Relaxed structures: P-3m1 SnSe2(0001) on P-1 CaGe2O5(100)

6 cells of SnSe2(0001) on 2 of CaGe2O5(100), with [11-20] along [011]; the film is strained by −0.1% and −4.0% in the plane and +2.7% along its normal. The learned potential PET-MAD placed the film on the substrate, for up to three pairs of terminations. DFT then relaxed up to 6 Å on each side of the interface, with the rest of the substrate held and the rest of the film rigid, and the same atoms of each slab alone.

The interface (16 Ca, 32 Ge, 80 O, 48 Se and 24 Sn atoms), relaxed in r2SCAN+rVV10:
200
Lattice="3.7612 6.6269 0 -7.2902 6.6269 0 0 0 57.6" pbc="T T F"
O 1.32 3.694 6.716
O -0.444 10.321 6.716
O -1.448 3.582 7.047
O -3.212 10.208 7.047
Ge 0.008 4.229 7.667
Ge -1.756 10.856 7.667
Ge -2.937 3.424 7.945
O -4.936 8.275 7.876
O 0.59 8.275 7.876
Ge -4.701 10.05 7.945
O -5.77 5.9 8.06
O -0.245 5.9 8.06
O -3.271 5.273 8.558
O 2.255 5.273 8.558
Ge -4.257 6.819 8.584
Ge 1.269 6.819 8.584
O -0.832 0.945 9.016
O -2.596 7.571 9.016
O 0.349 3.546 9.388
O -1.416 10.173 9.388
O -2.307 3.349 9.806
O -4.071 9.976 9.806
Ge -0.845 2.384 9.956
Ca -1.563 5.775 9.997
Ge -2.61 9.01 9.956
Ca -3.328 12.402 9.997
O -4.933 7.083 10.323
O 0.593 7.083 10.323
O -0.332 1.865 11.546
O -2.097 8.492 11.546
Ca -5.498 9.605 11.639
Ca 0.028 9.605 11.639
O -3.116 5.357 11.856
O 2.409 5.357 11.856
Ge -4.558 6.347 11.867
Ge 0.968 6.347 11.867
O -0.441 5.354 12.09
O -2.206 11.981 12.09
O -1.929 3.455 13.026
O -4.423 7.679 12.983
O 1.102 7.679 12.983
O -3.694 10.082 13.026
Ge -0.996 1.932 13.367
Ge -1.878 5.246 13.367
Ge -2.76 8.559 13.367
Ge -3.642 11.872 13.367
O -0.062 0.409 13.707
O -1.827 7.036 13.707
O 0.668 2.812 13.75
O -1.097 9.439 13.75
O -3.315 5.137 14.643
O 2.211 5.137 14.643
Ge 0.804 4.127 14.904
O -0.633 5.123 14.854
Ge -0.96 10.754 14.904
O -2.398 11.75 14.854
Ca -5.566 7.559 15.044
Ca -0.041 7.559 15.044
O -1.584 2.108 15.234
O -3.349 8.735 15.234
O 1.178 3.321 16.432
O -0.586 9.948 16.432
Ca -2.13 4.497 16.623
Ca -3.894 11.124 16.623
Ge -1.21 1.302 16.762
O -7.063 6.933 16.812
O -1.537 6.933 16.812
Ge -2.975 7.929 16.762
O -4.381 6.919 17.023
O 1.144 6.919 17.023
O -1.073 2.617 17.916
O -2.838 9.244 17.916
O -0.343 5.02 17.959
O -2.108 11.647 17.959
Ge 0.59 3.497 18.3
Ge -5.818 6.811 18.3
Ge -0.292 6.81 18.3
Ge -1.175 10.124 18.3
O -5.767 8.601 18.64
O -0.241 8.601 18.64
O -3.272 4.377 18.683
O 2.253 4.377 18.683
O 0.035 0.075 19.576
O -1.729 6.702 19.576
Ge -3.136 5.692 19.837
Ge 2.39 5.692 19.837
O -4.573 6.688 19.788
O 0.953 6.688 19.788
Ca -2.216 2.497 19.977
Ca -3.981 9.124 19.977
O 0.001 3.673 20.167
O -1.763 10.3 20.167
O -2.793 4.907 21.373
O 2.74 4.897 21.367
Ca -6.056 6.053 21.545
Ca -0.538 6.058 21.548
Ge 0.38 2.871 21.686
Ge -1.386 9.497 21.687
O -5.469 8.513 21.753
O 0.054 8.514 21.759
O -1.007 1.842 21.962
O -2.775 8.466 21.963
O 0.508 4.186 22.825
O -1.262 10.813 22.825
O 1.239 6.621 22.921
O -4.295 6.621 22.966
Ge -4.215 8.415 23.215
Ge 1.317 8.406 23.224
Ge -3.37 5.051 23.318
Ge 2.158 5.063 23.306
O -2.325 3.545 23.534
O -4.091 10.176 23.536
O -3.453 12.621 23.547
O -1.692 5.989 23.561
O -5.584 8.289 24.561
O -0.037 8.259 24.581
Ge 0.299 0.624 24.75
O -1.137 1.648 24.845
Ge -1.454 7.237 24.773
Ca -0.582 4.186 24.862
O -2.882 8.277 24.868
Ca -2.36 10.809 24.864
O 1.578 5.099 25.04
O -3.955 5.054 25.052
Ca -4.34 6.903 26.056
Ca 1.2 6.912 26.119
O -6.577 6.331 26.183
O -1.039 6.297 26.198
Se -0.893 1.62 28.692
Se -2.737 4.946 28.67
Se 0.995 4.902 28.681
Se -0.836 8.287 28.674
Se -4.489 8.255 28.803
Se -2.605 11.508 28.756
Sn -0.857 6.062 30.216
Sn -2.747 2.735 30.284
Sn 2.826 6.036 30.302
Sn 0.942 2.729 30.372
Sn -4.524 6.016 30.379
Sn -2.624 9.388 30.405
Se -0.909 3.88 31.875
Se -6.39 7.15 31.931
Se -2.646 7.152 31.921
Se 0.976 7.155 31.867
Se -4.508 10.488 31.951
Se -0.761 10.474 31.994
Se -0.92 1.675 35.049
Se -2.723 4.989 35.049
Se 0.96 4.989 35.049
Se -4.527 8.302 35.049
Se -0.843 8.302 35.049
Se -2.646 11.616 35.049
Sn -2.749 2.777 36.655
Sn 0.935 2.777 36.655
Sn -4.552 6.091 36.655
Sn -0.868 6.091 36.655
Sn 2.815 6.091 36.655
Sn -2.671 9.404 36.655
Se -0.896 3.885 38.256
Se -6.383 7.198 38.256
Se -2.699 7.198 38.256
Se 0.984 7.198 38.256
Se -4.503 10.512 38.256
Se -0.819 10.512 38.256
Se -0.92 1.675 41.435
Se -2.723 4.989 41.435
Se 0.96 4.989 41.435
Se -4.527 8.302 41.435
Se -0.843 8.302 41.435
Se -2.646 11.616 41.435
Sn -2.749 2.777 43.04
Sn 0.935 2.777 43.04
Sn -4.552 6.091 43.04
Sn -0.868 6.091 43.04
Sn 2.815 6.091 43.04
Sn -2.671 9.404 43.04
Se -0.896 3.885 44.642
Se -6.383 7.198 44.642
Se -2.699 7.198 44.642
Se 0.984 7.198 44.642
Se -4.503 10.512 44.642
Se -0.819 10.512 44.642
Se -0.934 1.706 47.71
Se -2.737 5.02 47.71
Se 0.947 5.02 47.71
Se -4.54 8.333 47.71
Se -0.856 8.333 47.71
Se -2.659 11.647 47.71
Sn -2.769 2.811 49.312
Sn 0.915 2.81 49.312
Sn -4.572 6.124 49.312
Sn -0.888 6.124 49.312
Sn 2.796 6.124 49.312
Sn -2.691 9.437 49.312
Se -0.916 3.918 50.906
Se -6.403 7.232 50.906
Se -2.72 7.232 50.906
Se 0.964 7.232 50.906
Se -4.523 10.545 50.906
Se -0.839 10.545 50.906

The strained slab of P-3m1 SnSe2(0001) alone (48 Se and 24 Sn atoms), relaxed in r2SCAN+rVV10:
72
Lattice="3.7612 6.6269 0 -7.2902 6.6269 0 0 0 35.84" pbc="T T F"
Se -0.902 1.647 6.86
Se -2.706 4.962 6.861
Se 0.977 4.964 6.86
Se -4.508 8.276 6.861
Se -0.824 8.276 6.86
Se -2.627 11.589 6.86
Sn -2.732 2.755 8.454
Sn 0.95 2.758 8.454
Sn -4.537 6.071 8.454
Sn -0.852 6.072 8.454
Sn 2.832 6.07 8.454
Sn -2.654 9.384 8.454
Se -0.882 3.863 10.054
Se -6.369 7.176 10.054
Se -2.686 7.175 10.056
Se 1 7.173 10.055
Se -4.487 10.488 10.055
Se -0.802 10.489 10.056
Se -0.923 1.676 13.123
Se -2.726 4.99 13.123
Se 0.958 4.99 13.123
Se -4.529 8.303 13.123
Se -0.845 8.303 13.123
Se -2.648 11.617 13.123
Sn -2.751 2.778 14.729
Sn 0.933 2.778 14.729
Sn -4.554 6.092 14.729
Sn -0.871 6.092 14.729
Sn 2.813 6.092 14.729
Sn -2.674 9.405 14.729
Se -0.899 3.886 16.33
Se -6.386 7.199 16.33
Se -2.702 7.199 16.33
Se 0.982 7.199 16.33
Se -4.505 10.513 16.33
Se -0.821 10.513 16.33
Se -0.923 1.676 19.509
Se -2.726 4.99 19.509
Se 0.958 4.99 19.509
Se -4.529 8.303 19.509
Se -0.845 8.303 19.509
Se -2.648 11.617 19.509
Sn -2.751 2.778 21.114
Sn 0.933 2.778 21.114
Sn -4.554 6.092 21.114
Sn -0.871 6.092 21.114
Sn 2.813 6.092 21.114
Sn -2.674 9.405 21.114
Se -0.899 3.886 22.716
Se -6.386 7.199 22.716
Se -2.702 7.199 22.716
Se 0.982 7.199 22.716
Se -4.505 10.513 22.716
Se -0.821 10.513 22.716
Se -0.936 1.708 25.784
Se -2.739 5.021 25.784
Se 0.944 5.021 25.784
Se -4.542 8.335 25.784
Se -0.859 8.334 25.784
Se -2.662 11.648 25.784
Sn -2.771 2.812 27.386
Sn 0.913 2.812 27.386
Sn -4.574 6.125 27.386
Sn -0.89 6.125 27.386
Sn 2.793 6.125 27.386
Sn -2.694 9.438 27.386
Se -0.919 3.919 28.98
Se -6.406 7.233 28.98
Se -2.722 7.233 28.98
Se 0.962 7.233 28.98
Se -4.525 10.546 28.98
Se -0.841 10.546 28.98

The interface (16 Ca, 32 Ge, 80 O, 48 Se and 24 Sn atoms), relaxed in r2SCAN+rVV10:
200
Lattice="3.7612 6.6269 0 -7.2902 6.6269 0 0 0 57.6" pbc="T T F"
O -4.852 7.55 6.527
O 0.673 7.55 6.527
Ca -5.427 9.427 7.596
Ca 0.099 9.427 7.596
O -3.125 5.212 7.692
O 2.4 5.212 7.692
Ge -4.526 6.35 7.689
Ge 1 6.35 7.689
O -0.25 5.152 8.021
O -2.014 11.779 8.021
O -1.782 3.255 8.728
O -3.547 9.882 8.728
Ge -1.801 5.146 9.019
Ge -3.566 11.773 9.019
O -4.308 7.451 9.115
O 1.218 7.451 9.115
O 0.03 0.379 9.337
O -1.734 7.006 9.337
Ge -1.046 1.817 9.489
Ge -2.81 8.444 9.489
O 0.679 2.688 9.686
O -1.085 9.315 9.686
O -3.174 4.961 10.461
O 2.352 4.961 10.461
O -0.604 5.053 10.706
O -2.369 11.68 10.706
Ge 0.857 4.089 10.756
Ge -0.908 10.716 10.756
Ca -5.608 7.415 10.927
Ca -0.083 7.415 10.927
O -1.591 2.134 11.195
O -3.356 8.761 11.195
O 1.178 3.321 12.348
O -0.586 9.948 12.348
Ca -2.13 4.497 12.538
Ca -3.894 11.124 12.538
Ge -1.21 1.302 12.678
O -7.063 6.933 12.727
O -1.537 6.933 12.727
Ge -2.975 7.929 12.678
O -4.381 6.919 12.938
O 1.144 6.919 12.938
O -1.073 2.617 13.832
O -2.838 9.244 13.832
O -0.343 5.02 13.874
O -2.108 11.647 13.874
Ge 0.59 3.497 14.215
Ge -5.818 6.811 14.215
Ge -0.292 6.81 14.215
Ge -1.175 10.124 14.215
O -3.272 4.377 14.599
O 2.253 4.377 14.599
O -5.767 8.601 14.556
O -0.241 8.601 14.556
O 0.035 0.075 15.492
O -1.729 6.702 15.492
O -4.573 6.688 15.703
O 0.953 6.688 15.703
Ge -3.136 5.692 15.752
Ge 2.39 5.692 15.752
Ca -2.216 2.497 15.892
Ca -3.981 9.124 15.892
O 0.001 3.673 16.082
O -1.763 10.3 16.082
O -2.762 4.886 17.281
O 2.764 4.886 17.281
Ca -6.07 6.062 17.471
Ca -0.544 6.062 17.471
Ge 0.376 2.867 17.611
Ge -1.389 9.494 17.611
O -5.477 8.498 17.66
O 0.048 8.498 17.66
O -1.031 1.857 17.871
O -2.796 8.484 17.871
O 0.512 4.182 18.765
O -4.284 6.585 18.807
O 1.242 6.585 18.807
O -1.252 10.809 18.765
Ge -3.35 5.062 19.148
Ge 2.176 5.062 19.148
Ge -4.232 8.375 19.148
Ge 1.293 8.375 19.148
O -2.417 3.539 19.489
O -1.687 5.942 19.531
O -4.181 10.166 19.489
O -3.451 12.569 19.531
O -5.669 8.267 20.425
O -0.143 8.267 20.425
O -1.223 1.626 20.636
O -2.987 8.253 20.636
Ge 0.214 0.63 20.685
Ge -1.55 7.257 20.685
Ca -0.63 4.062 20.825
Ca -2.395 10.689 20.825
O -3.938 5.195 21.039
O 1.588 5.192 21.044
O -6.731 6.393 22.16
O -1.192 6.398 22.161
Ca -4.408 7.686 22.416
Ca 1.116 7.692 22.42
Ge -3.615 4.427 22.624
Ge 1.907 4.432 22.634
O -2.156 3.461 22.665
O -3.926 10.088 22.675
O 0.393 3.589 22.909
O -1.367 10.211 22.901
O -3.432 5.823 23.699
O 2.086 5.823 23.714
Ge -7.237 6.713 23.886
Ge -1.707 6.713 23.884
O -1.042 1.517 24.046
O -2.8 8.142 24.035
O -5.764 7.77 24.157
O -0.228 7.757 24.179
Ge -0.96 3.388 24.334
Ge -2.736 10.014 24.329
O -0.942 5.292 24.645
O -2.712 11.913 24.637
O -2.512 3.398 25.332
O -4.269 9.995 25.356
Ge -5.531 8.796 25.615
Ge 0 8.819 25.61
O -1.413 9.929 25.65
O 0.352 3.294 25.668
Ca -4.565 5.623 25.839
Ca 0.935 5.651 25.871
O -5.246 7.545 26.744
O 0.302 7.62 26.785
Se -1.914 2.499 28.911
Se -3.727 5.763 28.923
Se -1.898 9.107 28.872
Se -3.711 12.444 28.938
Se -0.068 5.724 28.965
Se -5.562 9.218 28.992
Sn -0.036 7.992 30.429
Sn -0.116 1.385 30.548
Sn -3.718 8.013 30.499
Sn -1.859 11.283 30.491
Sn -1.906 4.62 30.574
Sn 1.763 4.672 30.646
Se -3.797 3.524 32.097
Se -5.551 6.856 32.085
Se -1.876 6.873 32.066
Se 1.772 6.907 32.129
Se -0.1 3.53 32.23
Se -3.643 10.173 32.167
Se -1.931 2.428 35.26
Se -3.734 5.741 35.26
Se -0.051 5.741 35.26
Se -5.538 9.054 35.26
Se -1.854 9.054 35.26
Se -3.657 12.368 35.26
Sn -0.103 1.326 36.866
Sn -1.906 4.639 36.866
Sn 1.778 4.639 36.866
Sn -3.709 7.953 36.866
Sn -0.025 7.953 36.866
Sn -1.828 11.266 36.866
Se -3.758 3.532 38.467
Se -0.075 3.532 38.467
Se -5.562 6.845 38.467
Se -1.878 6.845 38.467
Se 1.806 6.845 38.467
Se -3.681 10.159 38.467
Se -1.931 2.428 41.646
Se -3.734 5.741 41.646
Se -0.051 5.741 41.646
Se -5.538 9.054 41.646
Se -1.854 9.054 41.646
Se -3.657 12.368 41.646
Sn -0.103 1.326 43.252
Sn -1.906 4.639 43.252
Sn 1.778 4.639 43.252
Sn -3.709 7.953 43.252
Sn -0.025 7.953 43.252
Sn -1.828 11.266 43.252
Se -3.758 3.532 44.853
Se -0.075 3.532 44.853
Se -5.562 6.845 44.853
Se -1.878 6.845 44.853
Se 1.806 6.845 44.853
Se -3.681 10.159 44.853
Se -1.918 2.396 47.921
Se -3.721 5.71 47.921
Se -0.037 5.71 47.921
Se -5.524 9.023 47.921
Se -1.84 9.023 47.921
Se -3.644 12.337 47.921
Sn -0.083 1.292 49.523
Sn -1.886 4.606 49.523
Sn 1.798 4.606 49.523
Sn -3.689 7.919 49.523
Sn -0.006 7.919 49.523
Sn -1.809 11.233 49.523
Se -3.738 3.498 51.117
Se -0.055 3.498 51.117
Se -5.542 6.811 51.117
Se -1.858 6.811 51.117
Se 1.826 6.811 51.117
Se -3.661 10.125 51.117

The interface (16 Ca, 32 Ge, 80 O, 48 Se and 24 Sn atoms), relaxed in r2SCAN+rVV10:
200
Lattice="3.7612 6.6269 0 -7.2902 6.6269 0 0 0 57.6" pbc="T T F"
O -5.076 7.299 6.872
O 0.45 7.299 6.872
Ca -0.018 0.134 7.028
Ca -1.783 6.761 7.028
O -0.406 1.965 8.016
O -2.171 8.592 8.016
O -3.233 5.335 8.202
O 2.293 5.335 8.202
Ca -5.516 9.425 8.21
Ca 0.01 9.425 8.21
Ge -4.662 6.372 8.299
Ge 0.864 6.372 8.299
O -0.548 5.337 8.495
O -2.312 11.964 8.495
O -4.416 7.626 9.508
O 1.109 7.626 9.508
O -2.039 3.451 9.562
O -3.804 10.078 9.562
Ge -0.979 1.946 9.757
Ge -2.744 8.573 9.757
Ge -1.903 5.213 9.859
Ge -3.668 11.839 9.859
O -0.048 0.375 10.099
O -1.813 7.002 10.099
O 0.674 2.813 10.251
O -1.091 9.44 10.251
O -3.344 5.176 11.119
O 2.181 5.176 11.119
O -0.642 5.106 11.32
O -2.407 11.733 11.32
Ge 0.803 4.128 11.389
Ge -0.962 10.755 11.389
Ca -5.573 7.56 11.519
Ca -0.047 7.56 11.519
O -1.559 2.084 11.7
O -3.324 8.711 11.7
O 1.178 3.321 12.906
O -0.586 9.948 12.906
Ca -2.13 4.497 13.096
Ca -3.894 11.124 13.096
Ge -1.21 1.302 13.236
Ge -2.975 7.929 13.236
O -7.063 6.933 13.285
O -1.537 6.933 13.285
O -4.381 6.919 13.496
O 1.144 6.919 13.496
O -1.073 2.617 14.39
O -0.343 5.02 14.432
O -2.838 9.244 14.39
O -2.108 11.647 14.432
Ge 0.59 3.497 14.773
Ge -5.818 6.811 14.773
Ge -0.292 6.81 14.773
Ge -1.175 10.124 14.773
O -5.767 8.601 15.114
O -0.241 8.601 15.114
O -3.272 4.377 15.156
O 2.253 4.377 15.156
O 0.035 0.075 16.05
O -1.729 6.702 16.05
Ge -3.136 5.692 16.31
Ge 2.39 5.692 16.31
O -4.573 6.688 16.261
O 0.953 6.688 16.261
Ca -2.216 2.497 16.45
Ca -3.981 9.124 16.45
O 0.001 3.673 16.64
O -1.763 10.3 16.64
O -2.762 4.886 17.839
O 2.764 4.886 17.839
Ca -6.07 6.062 18.029
Ca -0.544 6.062 18.029
Ge 0.376 2.867 18.169
O -5.477 8.498 18.218
O 0.048 8.498 18.218
Ge -1.389 9.494 18.169
O -1.031 1.857 18.429
O -2.796 8.484 18.429
O 0.512 4.182 19.323
O -1.252 10.809 19.323
O -4.284 6.585 19.365
O 1.242 6.585 19.365
Ge -3.35 5.062 19.706
Ge 2.176 5.062 19.706
Ge -4.232 8.375 19.706
Ge 1.293 8.375 19.706
O -2.417 3.539 20.047
O -4.181 10.166 20.047
O -1.687 5.942 20.089
O -3.451 12.569 20.089
O -5.686 8.32 20.945
O -0.151 8.303 20.977
Ge 0.215 0.672 21.176
O -1.24 1.642 21.229
Ge -1.538 7.277 21.2
O -2.989 8.246 21.205
Ca -2.346 10.643 21.384
Ca -0.662 4.042 21.455
O -3.963 5.161 21.542
O 1.493 5.165 21.517
O -6.661 6.586 22.723
O -1.135 6.532 22.755
Ca -4.509 7.798 23.007
Ge 2.06 4.62 23.074
Ca 0.975 7.847 23.11
O -3.817 10.233 23.119
Ge -3.668 4.551 23.179
O -2.193 3.57 23.327
O -1.27 10.162 23.529
O 0.818 3.499 23.658
O -3.536 6.005 24.097
O 2.095 6.04 24.06
Ge 0.005 0.162 24.463
Ge -1.864 6.745 24.451
O -2.812 8.278 24.457
O -1.054 1.697 24.551
Ge -2.806 10.159 24.815
O -5.808 7.757 24.991
Ge -1.343 3.495 25.086
O -0.322 7.646 25.08
O -2.764 11.962 25.1
O -1.214 5.287 25.21
Ge 1.365 2.834 25.325
O -4.403 10.075 25.78
O -2.739 3.292 26.163
Ge -0.386 8.941 26.219
O 0.033 3.363 26.285
O -1.808 9.881 26.331
Se 1.533 5.041 28.521
Se -2.182 5.066 28.53
Se -3.989 8.304 28.542
Se -2.089 11.713 28.55
Se -0.395 1.627 28.563
Se -0.278 8.288 28.591
Sn -0.329 3.889 30.057
Sn -4.025 3.96 30.131
Sn -3.932 10.515 30.095
Sn 1.651 7.128 30.237
Sn -5.825 7.203 30.192
Sn -2.226 7.164 30.186
Se -2.185 2.791 31.692
Se 1.491 2.801 31.723
Se -0.305 6.095 31.712
Se -2.09 9.391 31.704
Se -3.996 6.069 31.831
Se -3.871 12.646 31.836
Se -0.338 1.641 34.885
Se -2.141 4.954 34.885
Se 1.542 4.954 34.885
Se -3.944 8.268 34.885
Se -0.261 8.268 34.885
Se -2.064 11.581 34.885
Sn -3.996 3.852 36.491
Sn -0.313 3.852 36.491
Sn -5.8 7.166 36.491
Sn -2.116 7.166 36.491
Sn 1.568 7.166 36.491
Sn -3.919 10.479 36.491
Se -2.165 2.745 38.092
Se 1.518 2.745 38.092
Se -3.968 6.058 38.092
Se -0.285 6.058 38.092
Se 3.399 6.058 38.092
Se -2.088 9.372 38.092
Se -0.338 1.641 41.271
Se -2.141 4.954 41.271
Se 1.542 4.954 41.271
Se -3.944 8.268 41.271
Se -0.261 8.268 41.271
Se -2.064 11.581 41.271
Sn -3.996 3.852 42.876
Sn -0.313 3.852 42.876
Sn -5.8 7.166 42.876
Sn -2.116 7.166 42.876
Sn 1.568 7.166 42.876
Sn -3.919 10.479 42.876
Se -2.165 2.745 44.478
Se 1.518 2.745 44.478
Se -3.968 6.058 44.478
Se -0.285 6.058 44.478
Se 3.399 6.058 44.478
Se -2.088 9.372 44.478
Se -0.325 1.61 47.546
Se -2.128 4.923 47.546
Se 1.556 4.923 47.546
Se -3.931 8.236 47.546
Se -0.247 8.236 47.546
Se -2.05 11.55 47.546
Sn -3.977 3.819 49.148
Sn -0.293 3.819 49.148
Sn -5.78 7.132 49.148
Sn -2.096 7.132 49.148
Sn 1.588 7.132 49.148
Sn -3.899 10.446 49.148
Se -2.145 2.711 50.742
Se 1.539 2.711 50.742
Se -3.948 6.025 50.742
Se -0.264 6.025 50.742
Se 3.419 6.025 50.742
Se -2.068 9.338 50.742
